Relaxed structures from a DFT study of a Si dangling bond (backed by two N and one O) near the interface of Si4O5N2 on Si(001)

They can include metastable forms and reference structures, such as a clean host or a free molecule. Learned potentials proposed many of the starting structures, and made any amorphous part.

A reaction's end (FH5N22O54Si154), relaxed in r2SCAN:
236
Lattice="11.5491 0 0 0 11.5491 0 -0.5436 -0.5228 28.8671" pbc="T T T"
O 10.912 7.283 0.165
O 3.306 11.327 0.325
O 0.398 11.352 0.3
Si 10.303 11.418 0.499
Si 9.3 3.841 0.568
O 5.156 6.025 0.594
Si 4.949 11.254 0.625
Si 2.196 3.558 0.656
Si 4.577 7.535 0.654
Si 5.196 3.283 0.829
Si 9.468 7.446 1.004
Si 2.275 7.587 1.011
Si 1.848 11.352 1.12
Si 9.561 1.788 1.811
O 5.551 8.071 1.847
Si 5.473 5.235 2.039
Si 1.793 5.526 2.021
Si 9.554 9.578 1.959
Si 5.486 1.456 2.137
Si 1.838 1.827 2.233
Si 9.38 5.514 2.228
Si 5.535 9.664 2.287
Si 1.82 9.422 2.376
Si 7.584 1.719 3.264
Si 11.353 1.858 3.411
Si 7.392 5.602 3.418
Si 11.404 5.559 3.427
Si 7.618 9.651 3.389
Si 3.649 5.56 3.505
Si 11.34 9.454 3.512
Si 3.697 1.723 3.631
Si 3.688 9.567 3.739
Si 7.496 3.648 4.735
Si 7.498 7.608 4.704
Si 7.582 -0.068 4.819
Si 11.355 7.498 4.812
Si 11.362 11.447 4.782
Si 3.698 3.686 4.915
Si 11.377 3.703 4.859
Si 3.697 7.513 4.872
Si 3.639 11.447 5.052
Si 9.406 7.532 6.136
Si 9.476 -0.107 6.192
Si 1.744 3.682 6.236
Si 5.642 3.671 6.216
Si 9.413 3.7 6.163
Si 1.734 7.534 6.186
Si 5.639 7.555 6.183
Si 5.656 11.425 6.221
Si 1.665 -0.114 6.254
Si 9.417 5.629 7.54
Si 1.707 9.474 7.535
Si 9.443 9.478 7.51
Si 1.722 1.781 7.613
Si 5.624 1.766 7.593
Si 9.453 1.792 7.571
Si 1.743 5.628 7.577
Si 5.647 5.626 7.551
Si 5.616 9.481 7.551
Si 3.678 1.754 8.921
Si 7.535 1.76 8.943
Si 3.696 5.634 8.915
Si 7.531 5.631 8.948
Si 11.352 5.632 8.925
Si 3.647 9.496 8.871
Si 7.537 9.49 8.909
Si 11.355 9.485 8.904
Si 11.363 1.781 8.959
Si -0.176 -0.16 10.312
Si 3.658 -0.167 10.284
Si 7.522 -0.159 10.32
Si -0.177 3.698 10.294
Si 3.683 3.679 10.261
Si 7.519 3.683 10.276
Si -0.176 7.587 10.272
Si 3.659 7.597 10.254
Si 7.53 7.583 10.28
Si 9.435 3.648 11.617
Si 1.769 3.661 11.636
Si 5.596 3.688 11.63
Si 9.461 7.607 11.629
Si 5.582 7.662 11.61
Si 1.762 -0.169 11.687
Si 5.563 -0.158 11.662
Si 9.454 -0.153 11.683
Si 1.746 7.561 11.655
Si 9.479 5.616 12.844
Si 5.537 5.698 12.85
Si 5.561 1.761 13.017
Si 1.753 5.59 12.963
Si 1.743 1.758 13.059
Si 9.441 1.764 13.055
Si 1.802 9.464 13.08
Si 5.614 9.525 13.111
Si 9.446 9.496 13.074
Si 7.515 5.777 14.047
Si -0.216 5.439 14.252
Si 3.692 5.678 14.31
Si -0.187 1.712 14.441
Si 7.479 1.729 14.381
Si 3.671 1.814 14.437
Si -0.155 9.421 14.398
Si 3.711 9.462 14.528
Si 7.554 9.627 14.515
Si 7.328 3.86 15.291
Si -0.128 7.366 15.528
Si 7.528 7.552 15.594
Si 3.61 3.811 15.746
Si -0.191 -0.235 15.808
Si 3.73 -0.099 15.819
Si -0.265 3.614 15.841
Si 3.731 7.477 15.877
Si 7.621 -0.011 16.056
Si 9.066 3.861 16.755
Si 5.619 4.448 16.802
Si 9.486 7.087 16.779
Si 1.68 6.884 16.931
Si 1.739 0.172 17.025
H 1.725 1.671 17.04
Si 5.778 6.801 16.951
Si 1.704 4.376 17.067
Si 5.581 -0.043 17.308
N 9.286 5.431 17.415
Si 9.677 -0.041 17.479
O 8.303 2.768 17.796
O 1.359 7.846 18.233
O 5.38 10.1 18.198
N 5.657 1.341 18.435
O 6.033 3.955 18.352
N 9.773 7.634 18.419
O 10.232 1.114 18.538
O 6.281 6.974 18.51
O 9.469 10.232 18.463
Si 6.898 2.605 18.616
O 1.999 3.718 18.553
Si 9.7 6.006 18.95
Si 1.841 -0.058 19.361
Si 9.387 8.936 19.427
O 11.132 5.439 19.461
O 3.414 8.662 19.547
Si 4.43 9.932 19.532
N 3.567 -0.109 19.563
Si 1.805 8.374 19.689
Si 4.538 1.304 19.785
N 1.041 1.494 19.934
Si 7.135 7.059 19.888
Si 10.867 1.321 20.037
Si 1.917 3.039 20.028
N 7.798 8.661 20.018
O 7.382 2.327 20.127
N 8.482 5.92 20.125
N 1.19 9.989 20.065
N 3.482 2.519 20.577
O 1.356 7.099 20.681
O 7.553 -0.303 20.808
Si 0.442 5.7 20.82
O 10.371 9.028 20.767
O 5.407 9.704 20.802
O 10.616 -0.004 20.921
O 10.137 2.499 20.892
H 6.141 6.831 20.937
O 1.323 4.292 20.976
Si 7.01 9.74 21.069
Si 7.042 1.179 21.244
Si -0.098 10.191 21.195
N 5.356 1.134 21.357
Si 9.009 5.644 21.733
N 10.745 5.866 22.032
F 2.8 0.469 22.057
Si 3.893 1.64 22.065
O 8.617 4.154 22.226
Si 9.249 2.671 22.264
O 7.992 1.649 22.464
O 8.093 6.694 22.56
O 7.306 9.27 22.605
O 0.527 10.347 22.692
Si 7.223 7.816 23.321
O 5.635 7.429 23.371
O 3.911 2.022 23.637
O 10.176 2.452 23.56
H 1.234 4.708 23.748
Si 10.955 6.159 23.721
O 10.793 7.743 24.074
Si 1.009 10.881 24.176
H 7.071 4.38 24.338
N 0.857 5.46 24.311
O 3.222 8.096 24.346
O 2.512 -0.1 24.463
O 9.641 5.531 24.46
O 0.056 0.557 24.615
Si 4.702 7.517 24.693
Si 3.575 1.028 24.937
Si 10.491 1.671 24.936
N 7.832 7.751 24.923
N 0.87 9.478 25.142
N 7.104 4.955 25.169
Si 8.38 6.087 25.32
Si 10.899 8.751 25.348
O 4.933 0.292 25.422
O 4.596 6.031 25.378
O 9.785 9.915 25.432
O 9.211 0.926 25.597
Si 2.192 8.502 25.555
N 5.377 8.626 25.824
O 11.009 2.785 25.974
Si 1.345 5.548 25.967
Si 7.059 8.836 26.038
N 7.274 10.558 26.026
O 3.036 1.96 26.142
Si 5.73 5.149 26.169
O 1.805 7.074 26.221
Si 8.902 11.021 26.241
O 2.477 4.473 26.398
Si 5.939 -0.072 26.66
O 10.873 7.911 26.725
O 2.955 9.372 26.672
N 5.098 3.677 26.798
N 8.865 6.153 26.946
Si 3.405 3.295 27.021
N 0.001 5.252 27.01
Si 4.455 9.106 27.178
O 6.5 1.304 27.311
Si -0.394 3.612 27.348
O 6.29 6.041 27.417
Si 10.454 6.506 27.427
O 7.456 8.385 27.555
O 9.23 11.019 27.834
Si 6.081 2.759 27.933
Si 7.624 6.798 27.95
N 5.099 10.547 27.881
O 0.724 2.83 28.201
O 4.391 7.894 28.229
O 9.887 3.585 28.317
O 7.43 3.459 28.485
H 1.208 7.309 28.525
N 3.191 2.992 28.735

A reaction's end (FH7N22O55Si154), relaxed in HSE06:
239
Lattice="11.5491 0 0 0 11.5491 0 -0.5436 -0.5228 28.8671" pbc="T T T"
O 10.909 7.276 0.171
O 0.393 11.34 0.34
O 3.303 11.308 0.358
Si 10.302 11.405 0.535
Si 9.3 3.82 0.587
O 5.151 6.017 0.622
Si 2.198 3.548 0.662
Si 4.571 7.524 0.69
Si 4.942 11.232 0.655
Si 5.181 3.278 0.838
Si 9.47 7.433 1.01
Si 2.272 7.572 1.048
Si 1.846 11.339 1.149
Si 9.564 1.777 1.84
O 5.547 8.059 1.878
Si 1.795 5.508 2.044
Si 9.552 9.563 1.981
Si 5.481 1.45 2.148
Si 5.465 5.224 2.06
Si 1.843 1.821 2.248
Si 9.379 5.502 2.239
Si 5.528 9.649 2.318
Si 1.816 9.411 2.404
Si 7.581 1.711 3.277
Si 11.358 1.853 3.428
Si 11.402 5.548 3.441
Si 7.39 5.591 3.431
Si 7.617 9.641 3.407
Si 3.645 5.552 3.526
Si 11.335 9.444 3.534
Si 3.699 1.717 3.647
Si 3.684 9.557 3.764
Si 7.496 3.639 4.747
Si 7.498 7.599 4.715
Si 7.581 -0.073 4.83
Si 11.354 7.487 4.825
Si 11.362 11.442 4.794
Si 3.699 3.678 4.931
Si 11.377 3.696 4.874
Si 3.694 7.504 4.891
Si 3.639 11.443 5.068
Si 9.405 7.524 6.145
Si 9.477 -0.11 6.2
Si 1.745 3.678 6.247
Si 5.644 3.666 6.227
Si 9.412 3.694 6.172
Si 1.732 7.527 6.198
Si 5.64 7.549 6.194
Si 5.658 11.421 6.23
Si 1.663 11.431 6.264
Si 9.417 5.624 7.547
Si 1.706 9.471 7.54
Si 9.444 9.474 7.512
Si 1.721 1.777 7.62
Si 5.625 1.762 7.601
Si 9.454 1.788 7.578
Si 1.743 5.624 7.586
Si 5.647 5.622 7.559
Si 5.616 9.477 7.557
Si 3.678 1.752 8.924
Si 7.536 1.758 8.947
Si 3.697 5.633 8.919
Si 11.352 5.631 8.93
Si 3.647 9.496 8.872
Si 7.539 9.49 8.91
Si 11.355 9.485 8.906
Si 11.362 1.779 8.964
Si 7.532 5.629 8.952
Si -0.176 -0.162 10.313
Si 3.658 -0.168 10.284
Si 7.524 -0.161 10.319
Si -0.176 3.698 10.296
Si 3.683 3.678 10.26
Si 7.521 3.682 10.274
Si -0.175 7.588 10.271
Si 3.658 7.598 10.253
Si 7.532 7.584 10.277
Si 9.435 3.65 11.614
Si 1.77 3.664 11.634
Si 5.597 3.687 11.624
Si 9.461 7.612 11.624
Si 5.583 7.668 11.601
Si 1.762 -0.168 11.686
Si 5.565 -0.158 11.658
Si 9.455 -0.151 11.68
Si 1.745 7.566 11.651
Si 9.481 5.62 12.834
Si 5.539 5.701 12.831
Si 5.564 1.762 13.008
Si 9.441 1.768 13.047
Si 1.756 5.595 12.956
Si 1.744 1.761 13.054
Si 1.801 9.467 13.077
Si 5.615 9.527 13.104
Si 9.445 9.498 13.069
Si 7.513 5.783 14.028
Si -0.214 5.45 14.239
Si 3.701 5.684 14.292
Si -0.188 1.72 14.431
Si 7.48 1.733 14.371
Si 3.675 1.815 14.424
Si -0.158 9.429 14.392
Si 3.713 9.463 14.518
Si 7.553 9.633 14.508
Si 7.329 3.87 15.273
Si -0.129 7.373 15.521
Si 7.526 7.552 15.575
Si 3.621 3.818 15.719
Si -0.198 -0.224 15.797
Si 3.729 -0.096 15.805
Si -0.267 3.628 15.82
Si 3.743 7.476 15.859
Si 7.615 -0.003 16.043
Si 9.064 3.875 16.739
Si 5.624 4.454 16.786
Si 9.478 7.09 16.764
Si 5.787 6.803 16.944
Si 1.69 6.888 16.906
Si 1.736 0.189 17
H 1.723 1.688 16.995
Si 1.712 4.386 17.022
Si 5.574 -0.03 17.298
N 9.281 5.44 17.409
Si 9.667 -0.03 17.468
O 8.297 2.772 17.762
O 1.385 7.841 18.216
O 5.384 10.118 18.189
O 6.035 3.955 18.33
N 5.649 1.356 18.409
N 9.743 7.651 18.4
O 9.456 10.244 18.447
O 10.216 1.119 18.537
O 2.013 3.721 18.502
O 6.296 6.984 18.498
Si 6.899 2.605 18.59
Si 9.682 6.03 18.941
Si 1.844 -0.044 19.333
Si 9.378 8.954 19.415
N 3.566 -0.09 19.529
O 11.118 5.486 19.453
O 3.423 8.683 19.534
Si 4.433 9.956 19.52
Si 1.818 8.392 19.666
Si 4.534 1.324 19.765
N 1.038 1.509 19.894
Si 7.137 7.078 19.885
Si 10.868 1.324 20.025
Si 1.928 3.041 19.967
N 7.798 8.68 20.022
N 1.198 10.002 20.041
O 7.401 2.313 20.092
N 8.483 5.943 20.131
N 3.472 2.527 20.553
O 1.358 7.13 20.667
O 10.382 9.043 20.739
O 7.549 -0.297 20.835
Si 0.434 5.749 20.799
O 5.403 9.725 20.791
O 10.644 0.002 20.914
O 10.155 2.485 20.918
O 1.318 4.326 20.894
H 6.134 6.852 20.928
Si 7.001 9.749 21.077
Si 7.027 1.193 21.225
Si -0.081 10.193 21.181
N 5.348 1.168 21.314
Si 9.016 5.662 21.737
F 2.844 0.441 22.039
N 10.758 5.883 22.035
Si 3.881 1.653 22.064
O 8.642 4.164 22.215
Si 9.234 2.671 22.265
H 1.329 3.461 22.348
O 7.961 1.677 22.45
O 8.084 6.699 22.559
O 7.284 9.263 22.608
O 0.536 10.341 22.683
H 0.804 2.243 23.118
O 1.56 2.833 23.053
Si 7.21 7.812 23.327
O 5.626 7.422 23.387
O 4.079 1.931 23.641
O 10.138 2.424 23.579
Si 10.965 6.165 23.735
H 1.069 4.542 23.936
O 10.809 7.745 24.091
Si 1.01 10.878 24.172
H 7.066 4.378 24.347
N 0.848 5.451 24.339
O 9.629 5.543 24.44
O 3.225 8.085 24.368
O 2.496 -0.073 24.456
O 0.033 0.554 24.582
Si 4.703 7.503 24.714
Si 3.606 1.014 24.931
N 7.822 7.746 24.927
Si 10.462 1.648 24.963
N 0.876 9.482 25.149
N 7.109 4.949 25.178
Si 8.379 6.087 25.318
O 4.608 6.019 25.394
Si 10.91 8.745 25.369
O 4.906 0.221 25.474
O 9.787 9.896 25.475
O 9.204 0.895 25.633
Si 2.195 8.498 25.57
N 5.372 8.604 25.854
O 10.989 2.763 25.994
Si 1.34 5.547 25.988
O 3.067 1.971 26.117
Si 7.052 8.819 26.056
N 7.27 10.538 26.063
Si 5.74 5.139 26.184
O 1.797 7.074 26.232
Si 8.897 10.993 26.284
O 2.473 4.475 26.421
Si 5.927 -0.103 26.697
O 10.889 7.893 26.736
O 2.957 9.359 26.691
N 5.106 3.673 26.816
N 8.873 6.15 26.941
Si 3.41 3.292 27.018
N 0.001 5.234 27.037
Si 4.451 9.085 27.207
O 6.472 1.284 27.334
Si -0.403 3.596 27.366
O 6.304 6.021 27.435
Si 10.459 6.494 27.438
O 7.46 8.364 27.565
N 5.102 10.514 27.923
O 9.226 11.002 27.872
Si 6.071 2.743 27.95
Si 7.636 6.782 27.953
O 0.71 2.814 28.224
O 9.876 3.568 28.329
O 4.373 7.88 28.262
O 7.424 3.418 28.516
H 1.212 7.285 28.559
N 3.186 2.982 28.733

A reaction's end (FH7N22O55Si154), relaxed in HSE06:
239
Lattice="11.5491 0 0 0 11.5491 0 -0.5436 -0.5228 28.8671" pbc="T T T"
O 10.919 7.278 0.16
O 0.405 11.346 0.339
O 3.313 11.316 0.359
Si 10.314 11.412 0.528
Si 9.309 3.828 0.574
O 5.154 6.022 0.625
Si 2.192 3.56 0.671
Si 4.58 7.53 0.693
Si 4.952 11.237 0.657
Si 5.174 3.282 0.847
Si 9.482 7.44 1.003
Si 2.28 7.581 1.046
Si 1.856 11.347 1.15
Si 9.57 1.784 1.831
O 5.546 8.059 1.892
Si 1.802 5.52 2.049
Si 9.563 9.569 1.975
Si 5.469 5.229 2.063
Si 5.484 1.453 2.153
Si 9.397 5.509 2.23
Si 1.846 1.828 2.25
Si 5.534 9.653 2.321
Si 1.823 9.418 2.403
Si 7.587 1.716 3.273
Si 11.359 1.857 3.427
Si 7.404 5.592 3.422
Si 11.41 5.555 3.444
Si 7.626 9.644 3.402
Si 3.652 5.558 3.53
Si 11.341 9.45 3.531
Si 3.701 1.722 3.65
Si 3.688 9.564 3.766
Si 7.501 3.642 4.744
Si 7.504 7.6 4.709
Si 7.585 -0.071 4.825
Si 11.357 7.494 4.826
Si 11.364 11.446 4.793
Si 3.701 3.683 4.932
Si 11.38 3.7 4.873
Si 3.698 7.51 4.893
Si 3.639 11.448 5.071
Si 9.407 7.528 6.143
Si 9.477 -0.107 6.199
Si 1.746 3.681 6.248
Si 5.648 3.669 6.224
Si 9.415 3.697 6.171
Si 1.734 7.531 6.2
Si 5.645 7.551 6.19
Si 5.66 11.424 6.228
Si 1.663 11.434 6.266
Si 9.417 5.627 7.545
Si 1.705 9.473 7.543
Si 9.442 9.476 7.511
Si 1.72 1.78 7.622
Si 5.626 1.764 7.598
Si 9.453 1.791 7.576
Si 1.742 5.626 7.587
Si 5.648 5.625 7.556
Si 5.617 9.479 7.554
Si 3.678 1.752 8.923
Si 7.535 1.759 8.945
Si 3.697 5.634 8.918
Si 11.349 5.633 8.928
Si 3.648 9.495 8.872
Si 7.536 9.491 8.909
Si 11.352 9.486 8.906
Si 11.36 1.78 8.964
Si 7.532 5.631 8.95
Si -0.181 -0.161 10.312
Si 3.656 -0.168 10.283
Si 7.52 -0.16 10.318
Si -0.181 3.7 10.293
Si 3.682 3.678 10.259
Si 7.517 3.683 10.271
Si -0.181 7.588 10.272
Si 3.657 7.597 10.254
Si 7.527 7.585 10.276
Si 9.429 3.648 11.611
Si 1.765 3.666 11.628
Si 5.596 3.688 11.623
Si 1.741 7.564 11.65
Si 9.454 7.611 11.625
Si 5.581 7.664 11.605
Si 1.758 -0.169 11.682
Si 5.562 -0.159 11.659
Si 9.448 -0.152 11.679
Si 9.469 5.618 12.832
Si 5.535 5.698 12.838
Si 1.735 1.764 13.045
Si 5.56 1.762 13.007
Si 9.431 1.766 13.046
Si 1.748 5.593 12.956
Si 1.796 9.465 13.074
Si 5.611 9.525 13.106
Si 9.436 9.498 13.069
Si 7.509 5.774 14.039
Si -0.227 5.443 14.234
Si 3.692 5.685 14.293
Si -0.197 1.719 14.424
Si 7.473 1.728 14.376
Si 3.663 1.826 14.412
Si -0.165 9.423 14.386
Si 3.707 9.463 14.517
Si 7.547 9.627 14.514
Si 7.315 3.86 15.286
Si -0.142 7.367 15.513
Si 7.522 7.545 15.583
Si 3.6 3.818 15.72
Si -0.206 -0.228 15.786
Si 3.726 -0.083 15.786
Si -0.293 3.621 15.817
Si 3.735 7.476 15.862
Si 7.607 -0.008 16.053
Si 9.04 3.857 16.763
Si 5.603 4.449 16.789
Si 9.476 7.075 16.771
Si 5.778 6.799 16.948
Si 1.677 6.882 16.895
Si 1.732 0.196 16.976
H 1.709 1.694 17.004
Si 1.681 4.387 17.011
Si 5.554 -0.021 17.295
N 9.276 5.426 17.417
Si 9.669 -0.043 17.467
O 8.275 2.766 17.804
O 1.361 7.824 18.209
O 5.315 10.118 18.15
O 6.003 3.947 18.332
N 5.625 1.339 18.433
N 9.76 7.633 18.404
O 9.479 10.229 18.445
O 10.23 1.103 18.533
O 1.948 3.73 18.499
O 6.292 6.979 18.501
Si 6.863 2.6 18.619
Si 9.686 6.013 18.949
Si 1.831 -0.072 19.297
Si 9.392 8.938 19.414
O 11.114 5.452 19.462
O 3.399 8.668 19.519
Si 4.411 9.939 19.51
N 3.536 -0.103 19.588
Si 1.799 8.369 19.659
Si 4.507 1.321 19.792
N 1.037 1.498 19.92
Si 7.14 7.081 19.884
Si 10.851 1.309 20.033
Si 1.918 3.079 19.975
N 7.811 8.679 20.009
N 1.179 9.987 20.021
O 7.321 2.327 20.137
N 8.48 5.936 20.133
N 3.478 2.571 20.519
O 1.348 7.111 20.663
O 10.383 9.026 20.748
O 5.424 9.67 20.721
O 7.505 -0.284 20.849
Si 0.433 5.717 20.81
O 10.649 -0.012 20.929
O 10.108 2.462 20.897
O 1.32 4.311 20.938
H 6.142 6.862 20.933
Si 7 9.742 21.065
Si -0.08 10.173 21.185
Si 6.968 1.194 21.27
N 5.278 1.158 21.363
H 1.787 1.051 21.478
Si 9.011 5.649 21.738
N 10.749 5.879 22.033
Si 3.808 1.708 22.081
O 2.4 0.888 22.216
O 8.642 4.153 22.221
Si 9.223 2.653 22.27
O 7.934 1.678 22.473
O 8.083 6.679 22.571
O 7.295 9.243 22.587
O 0.558 10.312 22.682
F 4.512 10.289 23.095
Si 7.209 7.806 23.322
O 5.631 7.399 23.394
O 10.154 2.403 23.557
H 3.772 10.431 23.645
O 4.04 2.001 23.673
Si 10.959 6.165 23.724
H 1.24 4.716 23.751
O 10.809 7.746 24.079
Si 1.055 10.876 24.158
N 0.854 5.457 24.319
H 7.069 4.38 24.352
O 3.224 8.072 24.389
O 2.597 -0.165 24.501
O 9.64 5.544 24.455
O 0.12 0.562 24.594
Si 4.713 7.506 24.72
Si 10.525 1.646 24.931
N 7.825 7.753 24.924
Si 3.629 1.046 24.957
N 0.895 9.477 25.142
N 7.112 4.951 25.183
Si 8.38 6.094 25.318
O 4.611 6.024 25.409
Si 10.922 8.748 25.353
O 4.949 0.306 25.51
O 9.8 9.898 25.458
O 9.267 0.893 25.615
Si 2.196 8.483 25.592
N 5.382 8.618 25.852
O 11.044 2.765 25.965
Si 1.339 5.534 25.976
O 3.031 1.972 26.135
Si 7.063 8.833 26.05
N 7.291 10.554 26.066
Si 5.744 5.139 26.191
O 1.796 7.058 26.245
Si 8.925 11.003 26.27
O 2.477 4.469 26.407
Si 5.961 -0.082 26.72
O 10.897 7.898 26.723
O 2.963 9.341 26.712
N 5.106 3.666 26.82
N 8.874 6.159 26.94
Si 3.407 3.294 27.029
N -0.007 5.233 27.011
Si 4.468 9.089 27.212
Si -0.403 3.592 27.343
O 6.516 1.291 27.381
O 6.308 6.02 27.442
Si 10.461 6.5 27.425
O 7.462 8.373 27.562
N 5.114 10.525 27.924
O 9.25 11.006 27.861
Si 6.073 2.751 27.969
Si 7.638 6.791 27.952
O 0.698 2.835 28.236
O 9.849 3.542 28.271
O 4.404 7.889 28.273
O 7.405 3.454 28.55
H 1.215 7.289 28.557
N 3.18 2.992 28.741

A reaction's end (FH5N22O54Si154), relaxed in HSE06:
236
Lattice="11.5491 0 0 0 11.5491 0 -0.5436 -0.5228 28.8671" pbc="T T T"
O 10.913 7.271 0.161
O 3.301 11.321 0.344
O 0.392 11.352 0.326
Si 10.3 11.416 0.521
Si 9.302 3.828 0.573
O 5.154 6.031 0.615
Si 4.941 11.249 0.632
Si 2.196 3.564 0.665
Si 4.576 7.538 0.678
Si 5.182 3.291 0.834
Si 9.473 7.441 1
Si 2.275 7.583 1.038
Si 1.844 11.351 1.137
Si 9.565 1.786 1.83
O 5.549 8.073 1.869
Si 1.799 5.523 2.044
Si 9.558 9.572 1.97
Si 5.481 1.46 2.138
Si 5.468 5.238 2.053
Si 1.843 1.83 2.243
Si 9.383 5.51 2.228
Si 5.532 9.666 2.301
Si 1.818 9.422 2.393
Si 7.582 1.718 3.269
Si 11.358 1.859 3.423
Si 7.395 5.598 3.424
Si 11.403 5.556 3.437
Si 7.62 9.649 3.395
Si 3.65 5.562 3.522
Si 11.338 9.452 3.526
Si 3.7 1.724 3.641
Si 3.688 9.569 3.751
Si 7.497 3.645 4.741
Si 7.5 7.606 4.708
Si 7.584 -0.068 4.823
Si 11.355 7.495 4.821
Si 11.364 11.448 4.79
Si 3.702 3.685 4.925
Si 11.379 3.703 4.869
Si 3.699 7.515 4.884
Si 3.641 11.45 5.063
Si 9.406 7.531 6.141
Si 9.478 -0.106 6.197
Si 1.747 3.683 6.243
Si 5.646 3.671 6.223
Si 9.414 3.698 6.168
Si 1.735 7.533 6.193
Si 5.643 7.555 6.189
Si 5.66 11.425 6.226
Si 1.666 -0.114 6.26
Si 9.418 5.628 7.543
Si 1.708 9.475 7.539
Si 9.444 9.479 7.511
Si 1.723 1.781 7.617
Si 5.628 1.765 7.598
Si 9.455 1.792 7.575
Si 1.746 5.628 7.582
Si 5.649 5.627 7.555
Si 5.619 9.481 7.555
Si 3.68 1.753 8.922
Si 7.538 1.759 8.946
Si 3.699 5.635 8.917
Si 11.354 5.633 8.927
Si 3.65 9.497 8.871
Si 7.54 9.491 8.911
Si 11.357 9.487 8.905
Si 11.364 1.781 8.962
Si 7.534 5.632 8.951
Si -0.174 -0.16 10.312
Si 3.66 -0.167 10.284
Si 7.526 -0.159 10.321
Si -0.174 3.699 10.294
Si 3.686 3.679 10.259
Si 7.523 3.684 10.275
Si -0.174 7.589 10.271
Si 3.661 7.599 10.253
Si 7.533 7.585 10.28
Si 9.438 3.649 11.614
Si 1.772 3.663 11.633
Si 5.599 3.686 11.626
Si 9.464 7.61 11.627
Si 5.584 7.665 11.606
Si 1.764 -0.168 11.686
Si 5.566 -0.159 11.661
Si 9.457 -0.152 11.682
Si 1.747 7.564 11.652
Si 9.484 5.618 12.837
Si 5.539 5.698 12.839
Si 5.564 1.762 13.013
Si 1.757 5.592 12.958
Si 1.746 1.761 13.054
Si 9.445 1.767 13.051
Si 1.803 9.465 13.078
Si 5.616 9.525 13.109
Si 9.448 9.497 13.072
Si 7.517 5.779 14.032
Si -0.211 5.444 14.245
Si 3.698 5.677 14.299
Si -0.184 1.718 14.435
Si 7.482 1.729 14.375
Si 3.674 1.815 14.43
Si -0.153 9.424 14.396
Si 3.713 9.461 14.523
Si 7.556 9.629 14.512
Si 7.333 3.865 15.278
Si -0.124 7.367 15.525
Si 7.533 7.547 15.579
Si 3.614 3.813 15.733
Si -0.19 -0.228 15.799
Si 3.728 -0.097 15.809
Si -0.263 3.621 15.83
Si 3.741 7.471 15.863
Si 7.618 -0.007 16.049
Si 9.067 3.865 16.746
Si 5.624 4.449 16.785
Si 9.486 7.08 16.77
Si 5.788 6.799 16.942
Si 1.692 6.88 16.917
Si 1.738 0.189 17.012
H 1.723 1.69 17.007
Si 1.709 4.377 17.053
Si 5.574 -0.035 17.302
N 9.291 5.431 17.414
Si 9.676 -0.036 17.471
O 8.296 2.765 17.772
O 1.387 7.836 18.224
O 5.375 10.112 18.19
O 6.031 3.951 18.331
N 5.649 1.349 18.421
N 9.76 7.638 18.405
O 9.467 10.232 18.443
O 10.229 1.111 18.537
O 1.997 3.722 18.541
O 6.296 6.978 18.496
Si 6.896 2.603 18.597
Si 9.697 6.016 18.948
Si 1.843 -0.048 19.347
Si 9.387 8.943 19.414
N 3.566 -0.098 19.548
O 11.126 5.457 19.464
O 3.422 8.673 19.547
Si 4.431 9.945 19.526
Si 1.816 8.377 19.678
Si 4.535 1.315 19.773
N 1.041 1.501 19.918
Si 7.142 7.072 19.879
Si 10.87 1.318 20.033
Si 1.915 3.047 20.015
N 7.802 8.674 20.013
N 1.198 9.993 20.046
O 7.384 2.32 20.104
N 8.485 5.936 20.126
N 3.476 2.522 20.569
O 1.36 7.108 20.673
O 10.382 9.033 20.742
O 7.551 -0.299 20.825
Si 0.443 5.714 20.815
O 5.409 9.719 20.791
O 10.634 -0.008 20.912
O 10.141 2.481 20.903
H 6.14 6.849 20.925
O 1.321 4.303 20.959
Si 7.008 9.745 21.068
Si 7.039 1.188 21.232
Si -0.085 10.187 21.181
N 5.354 1.15 21.337
Si 9.013 5.654 21.732
F 2.81 0.469 22.047
N 10.748 5.884 22.03
Si 3.893 1.644 22.054
O 8.637 4.159 22.213
Si 9.247 2.67 22.265
O 7.975 1.67 22.453
O 8.081 6.69 22.559
O 7.293 9.261 22.599
O 0.536 10.334 22.68
Si 7.21 7.811 23.318
O 5.625 7.427 23.375
O 3.916 2.013 23.627
O 10.15 2.439 23.574
H 1.243 4.732 23.733
Si 10.95 6.166 23.723
O 10.785 7.744 24.089
Si 1.006 10.873 24.166
H 7.073 4.374 24.349
N 0.845 5.457 24.312
O 9.63 5.538 24.448
O 3.221 8.083 24.355
O 2.498 -0.088 24.459
O 0.037 0.538 24.596
Si 4.702 7.511 24.702
Si 3.575 1.028 24.93
Si 10.483 1.653 24.942
N 7.816 7.75 24.921
N 0.872 9.472 25.137
N 7.106 4.954 25.174
Si 8.376 6.093 25.314
O 4.921 0.278 25.422
O 4.607 6.028 25.386
Si 10.902 8.747 25.362
O 9.78 9.899 25.47
O 9.214 0.908 25.616
Si 2.189 8.49 25.559
N 5.369 8.621 25.835
O 11.017 2.756 25.983
Si 1.337 5.538 25.965
Si 7.05 8.833 26.042
N 7.267 10.554 26.042
O 3.05 1.967 26.133
Si 5.738 5.148 26.178
O 1.8 7.062 26.221
Si 8.897 11.01 26.268
O 2.472 4.467 26.392
Si 5.923 -0.081 26.664
O 10.891 7.9 26.732
O 2.948 9.352 26.68
N 5.099 3.681 26.808
N 8.869 6.162 26.936
Si 3.405 3.298 27.02
N -0.007 5.237 27.004
Si 4.447 9.097 27.19
O 6.469 1.298 27.316
Si -0.403 3.598 27.349
O 6.301 6.032 27.427
Si 10.458 6.498 27.426
O 7.453 8.38 27.554
Si 6.068 2.752 27.942
Si 7.633 6.798 27.945
N 5.086 10.541 27.888
O 9.219 11.015 27.86
O 0.708 2.838 28.227
O 9.868 3.57 28.302
O 4.384 7.899 28.254
O 7.419 3.428 28.511
H 1.212 7.288 28.548
N 3.183 2.999 28.733
